Relaxed structures from a DFT study of Te on O's site in ZrO2 (P21/c)

They can include metastable forms and reference structures, such as a clean host or a free molecule. Learned potentials proposed many of the starting structures, and made any amorphous part.

A periodic cell (O95TeZr48, charge +2), relaxed in r2SCAN:
144
Lattice="-4.2817 -10.4501 -5.2588 4.2817 -10.4501 5.2588 -11.1779 5.2251 5.2588" pbc="T T T"
Zr -3.352 -10.215 -3.753
O -4.983 -9.152 -2.798
O -4.488 -11.835 -2.536
O -4.487 -6.594 -2.521
O -2.618 -14.83 -1.791
O -7.808 -9.618 -1.821
O -2.646 -9.584 -1.831
O -2.611 -4.25 -1.844
Zr -6.037 -10.661 -1.532
Zr -6.105 -5.491 -1.544
Zr -3.786 -13.297 -1.069
Zr -8.987 -8.061 -1.09
Zr -3.817 -8.053 -1.112
O -2.075 -17.445 -0.823
O -7.219 -12.164 -0.831
O -2.079 -12.19 -0.809
O -12.378 -6.991 -0.823
O -7.243 -7.008 -0.837
O -2.099 -6.948 -0.801
O -5.388 -14.405 -0.112
O -0.239 -14.39 -0.105
O -10.56 -9.189 -0.087
O -5.391 -9.192 -0.142
O -0.24 -9.189 -0.105
O -10.595 -3.969 -0.109
O -5.448 -4.019 -0.105
O -0.256 -3.968 -0.098
O -4.894 -11.706 0.095
O -10.068 -6.511 0.119
O -4.911 -6.514 0.108
O -3.008 -3.507 0.714
O -3.084 -13.91 0.84
O -8.215 -8.72 0.803
O -3.059 -8.712 0.809
O -13.338 -3.467 0.836
O -8.284 -3.515 0.789
Zr -1.359 -18.058 1.105
Zr -6.462 -12.816 1.092
Zr -1.345 -12.839 1.109
Zr -11.642 -7.634 1.117
Zr -6.49 -7.62 1.097
Zr -1.333 -7.638 1.118
Zr -11.618 -2.385 1.129
Zr -1.201 -2.575 1.202
Zr -6.6 -2.421 1.151
Zr -4.27 -15.455 1.537
Zr 0.903 -15.447 1.515
Zr -9.396 -10.225 1.535
Zr -4.246 -10.226 1.516
Zr 0.919 -10.245 1.504
Zr 0.953 -5.072 1.542
Zr -9.427 -5.026 1.527
Zr -4.241 -5.023 1.522
Zr -4.405 0.25 1.607
O -2.5 -16.488 1.78
O -7.679 -11.331 1.82
O -2.52 -11.306 1.811
O -12.84 -6.11 1.808
O -7.684 -6.116 1.811
O -2.511 -6.106 1.823
O -2.604 -1.059 1.779
O -7.717 -0.877 1.843
O -0.72 -14.373 2.505
O -5.853 -14.318 2.515
O -10.986 -9.111 2.531
O -5.823 -9.092 2.5
O -0.614 -9.135 2.541
O -10.987 -3.888 2.532
O -5.804 -3.874 2.497
O -0.638 -3.94 2.554
O -5.907 1.367 2.559
O -5.343 -17.021 2.748
O -10.489 -11.777 2.75
O -5.347 -11.778 2.726
O -5.338 -6.554 2.727
O -0.232 -11.833 2.769
O -10.518 -6.571 2.753
O -0.196 -6.585 2.767
O -10.517 -1.345 2.759
O -5.394 -1.314 2.791
O 1.786 -9.507 3.339
O -3.513 -9.568 3.447
O -8.631 -9.545 3.431
O -8.633 -4.32 3.404
O -3.47 -4.315 3.403
O -8.695 -14.839 3.452
O -3.54 -14.834 3.454
O -8.679 0.841 3.464
Zr -6.929 -15.895 3.744
Zr -6.9 -10.643 3.717
Zr -12.084 -5.445 3.733
Zr -6.922 -5.432 3.712
Zr -12.093 -0.229 3.729
Zr -12.053 -10.671 3.754
Zr -1.839 -10.694 3.759
Zr -1.787 -5.457 3.751
Zr -6.953 -0.221 3.775
Zr 0.281 -13.42 4.146
Zr -4.732 -13.294 4.14
Zr -4.697 -8.044 4.149
Zr -4.669 -2.804 4.125
Zr -9.753 -13.202 4.158
Zr -9.836 -8.056 4.162
Zr 0.436 -8.008 4.203
Zr -9.849 -2.853 4.152
Zr -9.805 2.361 4.152
O -3.03 -12.218 4.412
O -2.978 -6.952 4.448
O -8.073 -12.153 4.467
O -8.145 -6.897 4.494
O -8.135 -1.736 4.461
Te 1.591 -10.984 4.899
O -11.301 -14.354 5.104
O -6.264 -9.168 5.132
O -6.224 -3.942 5.093
O -1.164 -9.178 5.17
O -5.781 -6.48 5.334
O -10.951 3.9 5.31
O -10.925 -11.691 5.368
O -5.777 -11.709 5.378
O -10.929 -6.494 5.392
O -0.646 -6.487 5.363
O -10.934 -1.289 5.391
O -5.785 -1.268 5.383
O -0.869 -11.784 5.461
O -9.067 -8.74 6.044
O -9.034 -3.575 6.03
O -3.896 -3.459 6.034
O -3.96 -8.69 6.093
O -9.104 1.72 6.09
O 1.097 -8.522 6.216
Zr -7.35 -7.628 6.348
Zr -7.339 -2.382 6.322
Zr -2.22 -7.617 6.365
Zr -5.016 -4.995 6.677
Zr -5.137 -10.225 6.783
O -3.33 -6.048 7.038
O -8.563 -11.327 7.099
O -8.533 -0.909 7.085
O -8.525 -6.208 7.262
O -6.59 -3.834 7.671
O -6.712 -9.104 7.783
O -6.05 -6.604 7.92
Zr -7.353 -5.311 8.839

A periodic cell (O95TeZr48), relaxed in r2SCAN:
144
Lattice="-4.2817 -10.4501 -5.2588 4.2817 -10.4501 5.2588 -11.1779 5.2251 5.2588" pbc="T T T"
Zr -3.35 -10.22 -3.711
O -4.985 -9.118 -2.757
O -4.457 -11.786 -2.534
O -4.504 -6.607 -2.533
O -2.651 -14.814 -1.786
O -2.643 -9.6 -1.796
O -2.69 -4.475 -1.774
O -7.843 -9.682 -1.728
Zr -6.061 -10.676 -1.535
Zr -6.044 -5.423 -1.53
Zr -3.827 -13.26 -1.113
Zr -8.954 -8.065 -1.116
Zr -3.834 -8.064 -1.113
O -7.215 -6.998 -0.862
O -2.18 -17.404 -0.779
O -7.226 -12.222 -0.834
O -2.072 -12.21 -0.834
O -12.339 -7.036 -0.839
O -2.071 -7.017 -0.848
O -0.118 -19.675 -0.106
O -5.417 -14.35 -0.12
O -0.253 -14.424 -0.111
O -10.537 -9.199 -0.093
O -5.405 -9.179 -0.122
O -0.244 -9.216 -0.117
O -10.559 -3.963 -0.102
O -0.175 -4.045 -0.076
O -5.375 -3.949 -0.135
O -4.912 -11.694 0.1
O -10.05 -6.495 0.128
O -4.914 -6.486 0.094
O -8.237 -8.679 0.847
O -3.101 -8.676 0.826
O -8.246 -3.47 0.824
O -3.089 -3.435 0.833
O -3.128 -13.866 0.853
O -13.342 -3.455 0.861
Zr -1.44 -18.066 1.148
Zr -1.353 -12.873 1.099
Zr -6.478 -12.822 1.097
Zr -11.612 -7.634 1.111
Zr -6.489 -7.623 1.09
Zr -1.368 -7.609 1.099
Zr -11.62 -2.403 1.119
Zr -6.505 -2.384 1.094
Zr -1.321 -2.416 1.075
O -3.332 -18.81 1.231
Zr 0.886 -15.497 1.52
Zr 0.905 -10.303 1.463
Zr -9.404 -10.23 1.531
Zr -4.244 -10.227 1.528
Zr -9.401 -5.011 1.53
Zr -4.293 -4.995 1.493
Zr 0.902 -5.019 1.544
Zr -4.258 0.25 1.536
Zr -4.265 -15.402 1.579
O -2.465 -16.393 1.778
O -7.666 -11.299 1.795
O -2.502 -11.274 1.787
O -12.79 -6.086 1.794
O -7.656 -6.076 1.79
O -2.549 -6.046 1.778
O -7.677 -0.871 1.817
O -2.513 -0.871 1.793
O -0.658 -14.363 2.514
O -5.845 -14.303 2.537
O -10.988 -9.13 2.533
O -5.831 -9.096 2.513
O -0.673 -9.038 2.493
O -10.975 -3.894 2.528
O -5.858 -3.869 2.501
O -0.692 -3.854 2.516
O -5.878 1.339 2.561
O -0.258 -11.9 2.668
O -10.513 -11.824 2.748
O -5.345 -11.779 2.734
O -10.486 -6.593 2.748
O -5.342 -6.565 2.719
O -0.277 -6.462 2.741
O -5.352 -1.334 2.749
O -5.359 -17.011 2.777
O -10.493 -1.373 2.756
O -3.577 -4.34 3.443
O -8.707 -14.873 3.488
O -3.523 -14.81 3.492
O -8.668 -9.612 3.467
O -3.504 -9.58 3.463
O -8.669 -4.382 3.479
O -8.654 0.794 3.465
Zr -12.092 -10.69 3.747
Zr -6.913 -10.661 3.725
Zr -1.748 -10.649 3.728
Zr -12.072 -5.458 3.724
Zr -6.922 -5.447 3.723
Zr -1.873 -5.341 3.729
Zr -12.076 -0.246 3.734
Zr -6.928 -15.9 3.761
Zr -6.905 -0.236 3.751
Zr 0.538 -13.303 4.131
Zr -4.681 -8.044 4.145
Zr -9.806 -13.264 4.181
Zr -4.696 -13.262 4.168
Te 1.401 -10.057 4.234
Zr -9.841 -8.079 4.159
Zr -9.85 -2.848 4.177
Zr -4.714 -2.791 4.152
Zr -9.78 2.284 4.176
O 2.507 -12.538 4.316
Zr 0.213 -7.727 4.257
O -8.074 -12.212 4.427
O -2.977 -12.175 4.413
O -8.099 -7.002 4.423
O -2.958 -6.955 4.423
O -8.108 -1.774 4.469
O -6.266 -9.187 5.135
O -6.262 -3.949 5.132
O -1.256 -9.089 5.187
O -5.779 -6.479 5.332
O -10.976 -11.739 5.362
O -5.775 -11.713 5.373
O -0.716 -11.736 5.393
O -10.92 -6.521 5.355
O -0.752 -6.36 5.438
O -10.934 -1.318 5.395
O -5.786 -1.276 5.387
O -10.784 3.907 5.381
O -9.112 -8.707 6.107
O -3.997 -8.661 6.123
O -9.102 -3.514 6.143
O -3.94 -3.451 6.086
O -9.045 1.7 6.1
Zr -7.357 -7.651 6.344
Zr -2.252 -7.633 6.426
Zr -7.366 -2.418 6.374
Zr -5.068 -5.002 6.722
Zr -5.127 -10.248 6.782
O -8.529 -11.315 7.05
O -8.437 -6.066 7.065
O -3.353 -6.029 7.052
O -8.563 -0.91 7.103
O -6.71 -9.164 7.784
O -6.663 -3.933 7.764
O -6.025 -6.718 7.911
Zr -7.34 -5.571 8.977

A periodic cell (O95TeZr48, charge -1, net moment 1 μB), relaxed in r2SCAN:
144
Lattice="-4.2817 -10.4501 -5.2588 4.2817 -10.4501 5.2588 -11.1779 5.2251 5.2588" pbc="T T T"
Zr -3.417 -10.25 -3.732
O -4.906 -9.004 -2.679
O -4.482 -11.86 -2.495
O -4.494 -6.536 -2.512
O -2.608 -14.852 -1.774
O -7.905 -9.572 -1.809
O -2.656 -9.621 -1.79
O -2.69 -4.502 -1.779
Zr -6.075 -10.595 -1.475
Zr -6.043 -5.401 -1.52
Zr -3.79 -13.289 -1.098
Zr -8.997 -8.011 -1.065
Zr -3.808 -8.028 -1.105
O -7.239 -12.15 -0.884
O -12.339 -7.016 -0.851
O -2.032 -7.031 -0.854
O -2.054 -17.459 -0.85
O -2.054 -12.221 -0.829
O -7.226 -6.955 -0.839
O -0.155 -19.615 -0.139
O -5.401 -14.355 -0.136
O -0.245 -14.41 -0.087
O -5.417 -9.152 -0.102
O -0.24 -9.204 -0.107
O -10.559 -3.96 -0.117
O -5.353 -3.934 -0.104
O -10.553 -9.193 -0.03
O -4.914 -11.681 0.111
O -10.073 -6.483 0.132
O -4.899 -6.476 0.111
O -3.087 -13.873 0.848
O -8.229 -8.67 0.845
O -3.084 -8.693 0.827
O -13.36 -3.496 0.845
O -8.256 -3.462 0.833
O -2.964 -3.513 0.772
Zr -1.08 -2.712 1.008
Te -2.317 -0.409 1.018
Zr -1.413 -18.044 1.112
Zr -6.485 -12.825 1.08
Zr -1.322 -12.832 1.115
Zr -11.658 -7.63 1.124
Zr -6.489 -7.594 1.101
Zr -1.327 -7.642 1.11
Zr -11.638 -2.414 1.089
Zr -6.511 -2.397 1.078
Zr 0.887 -15.473 1.533
Zr -4.255 -15.431 1.525
Zr -9.412 -10.225 1.542
Zr -4.261 -10.216 1.533
Zr 0.91 -10.222 1.528
Zr 0.996 -5.11 1.531
Zr -9.416 -5.005 1.534
Zr -4.238 -4.984 1.511
Zr -4.725 0.418 1.566
O -2.453 -16.403 1.772
O -7.662 -11.29 1.782
O -2.511 -11.297 1.792
O -12.832 -6.087 1.798
O -7.669 -6.067 1.796
O -2.505 -6.095 1.792
O -7.623 -0.799 1.768
O -5.838 -14.298 2.501
O -0.65 -14.285 2.537
O -5.848 -9.084 2.509
O -0.686 -9.117 2.517
O -0.596 -3.986 2.52
O -10.987 -3.896 2.519
O -5.828 -3.873 2.504
O -10.992 -9.105 2.556
O -5.314 -16.949 2.747
O -5.358 -11.779 2.729
O -10.505 -6.578 2.749
O -5.344 -6.551 2.727
O -0.179 -6.596 2.739
O -10.498 -1.377 2.721
O -5.378 -1.336 2.741
O -6.139 1.511 2.694
O -10.472 -11.801 2.753
O -0.161 -11.777 2.75
O -8.654 -14.805 3.446
O -3.485 -4.308 3.408
O -3.517 -14.801 3.468
O -8.677 -9.6 3.476
O -3.544 -9.585 3.455
O 1.646 -9.579 3.456
O -8.668 -4.381 3.467
O -8.726 0.776 3.483
Zr -6.924 -15.885 3.729
Zr -6.928 -10.661 3.73
Zr -1.795 -10.676 3.718
Zr -12.089 -5.443 3.728
Zr -6.924 -5.445 3.727
Zr -1.779 -5.44 3.722
Zr -12.07 -0.27 3.68
Zr -12.037 -10.675 3.766
Zr -6.944 -0.21 3.774
O 2.463 -12.539 4.021
Zr -4.712 -13.27 4.142
Zr 0.567 -13.273 4.117
Zr -4.697 -2.806 4.133
Zr -9.795 2.396 4.092
Zr -9.829 -13.288 4.16
Zr -9.844 -8.049 4.174
Zr -4.709 -8.044 4.156
Zr 0.455 -8.039 4.181
Zr -9.841 -2.843 4.162
O -8.085 -12.206 4.43
O -3.006 -12.208 4.4
O -8.095 -6.997 4.413
O -3.013 -6.911 4.425
O -8.111 -1.775 4.436
O -6.287 -9.177 5.131
O -1.293 -9.109 5.094
O -6.263 -3.948 5.128
O -11.304 1.136 5.082
O -0.772 -11.67 5.349
O -0.682 -6.402 5.332
O -10.796 3.867 5.331
O -10.945 -11.718 5.386
O -5.778 -11.709 5.362
O -10.929 -6.494 5.378
O -5.794 -6.475 5.354
O -10.92 -1.323 5.378
O -5.778 -1.27 5.384
O -9.12 -8.672 6.123
O -3.991 -8.657 6.092
O -3.939 -3.45 6.05
O -9.105 -3.448 6.094
O -9.104 1.74 6.109
O 0.937 -8.341 6.183
Zr -7.374 -7.608 6.377
Zr -2.234 -7.545 6.351
Zr -7.334 -2.427 6.356
Zr -5.119 -10.224 6.765
Zr -5.127 -4.994 6.768
O -8.531 -11.313 7.023
O -8.483 -5.99 6.983
O -3.381 -6.02 7.061
O -8.471 -0.875 7.071
O -6.703 -9.114 7.74
O -6.69 -3.889 7.764
O -6.168 -6.567 7.959
Zr -7.791 -5.473 8.985
